Relaxed structures: BaCaZnSb2

In BaCaZnSb2, every Zn atom was replaced by Be, Cd, Sn or Hg. Each began in the structure of BaCaZnSb2, and the atoms and the lattice relaxed within its symmetry.

BaCaZnSb2 (Cmc21), relaxed in r2SCAN+SOC:
{"group": "Cmc2_1", "cell": {"a": 4.655, "b": 18.332, "c": 7.416}, "sites": [["Ba", "4a", 0, 0.2017, 0.0083], ["Ca", "4a", 0, 0.0169, 0.7266], ["Sb", "4a", 0, 0.1569, 0.4793], ["Sb", "4a", 0, 0.4412, 0.5064], ["Zn", "4a", 0, 0.4123, 0.8814]]}

BaCaBeSb2 (Cmc21), relaxed in PBEsol:
{"group": "Cmc2_1", "cell": {"a": 4.503, "b": 17.704, "c": 7.251}, "sites": [["Ba", "4a", 0, 0.2058, 0.0036], ["Be", "4a", 0, 0.4187, 0.8814], ["Ca", "4a", 0, 0.0175, 0.7361], ["Sb", "4a", 0, 0.1502, 0.4632], ["Sb", "4a", 0, 0.4416, 0.5178]]}

BaCaSnSb2 (Cmc21), relaxed in PBEsol:
{"group": "Cmc2_1", "cell": {"a": 4.411, "b": 18.769, "c": 8.25}, "sites": [["Ba", "4a", 0, 0.1776, 0.0218], ["Ca", "4a", 0, 0.0266, 0.6862], ["Sb", "4a", 0, 0.1819, 0.5671], ["Sb", "4a", 0, 0.4684, 0.4576], ["Sn", "4a", 0, 0.3787, 0.8693]]}

BaCaHgSb2 (Cmc21), relaxed in PBEsol:
{"group": "Cmc2_1", "cell": {"a": 4.697, "b": 18.407, "c": 7.346}, "sites": [["Ba", "4a", 0, 0.1982, 0.0228], ["Ca", "4a", 0, 0.0176, 0.7127], ["Hg", "4a", 0, 0.4042, 0.8753], ["Sb", "4a", 0, 0.1662, 0.5041], ["Sb", "4a", 0, 0.4396, 0.487]]}

BaCaHgSb2 (Cmc21), relaxed in r2SCAN+SOC:
{"group": "Cmc2_1", "cell": {"a": 4.728, "b": 18.724, "c": 7.477}, "sites": [["Ba", "4a", 0, 0.1979, 0.0215], ["Ca", "4a", 0, 0.0184, 0.7144], ["Hg", "4a", 0, 0.404, 0.8729], ["Sb", "4a", 0, 0.165, 0.5018], ["Sb", "4a", 0, 0.4408, 0.4915]]}

BaCaSnSb2 (Cmc21), held on the lattice of BaCaZnSb2, relaxed in r2SCAN:
{"group": "Cmc2_1", "cell": {"a": 4.657, "b": 18.333, "c": 7.415}, "sites": [["Ba", "4a", 0, 0.185, 0.4663], ["Ca", "4a", 0, 0.0265, 0.8098], ["Sb", "4a", 0, 0.1814, 0.9462], ["Sb", "4a", 0, 0.4629, 0.0353], ["Sn", "4a", 0, 0.3814, 0.6405]]}

BaCaSnSb2 (Cmc21), held on the lattice of BaCaZnSb2, relaxed in PBEsol:
{"group": "Cmc2_1", "cell": {"a": 4.623, "b": 18.028, "c": 7.279}, "sites": [["Ba", "4a", 0, 0.1857, 0.0345], ["Ca", "4a", 0, 0.0257, 0.6891], ["Sb", "4a", 0, 0.1826, 0.5565], ["Sb", "4a", 0, 0.4601, 0.4641], ["Sn", "4a", 0, 0.3805, 0.8577]]}
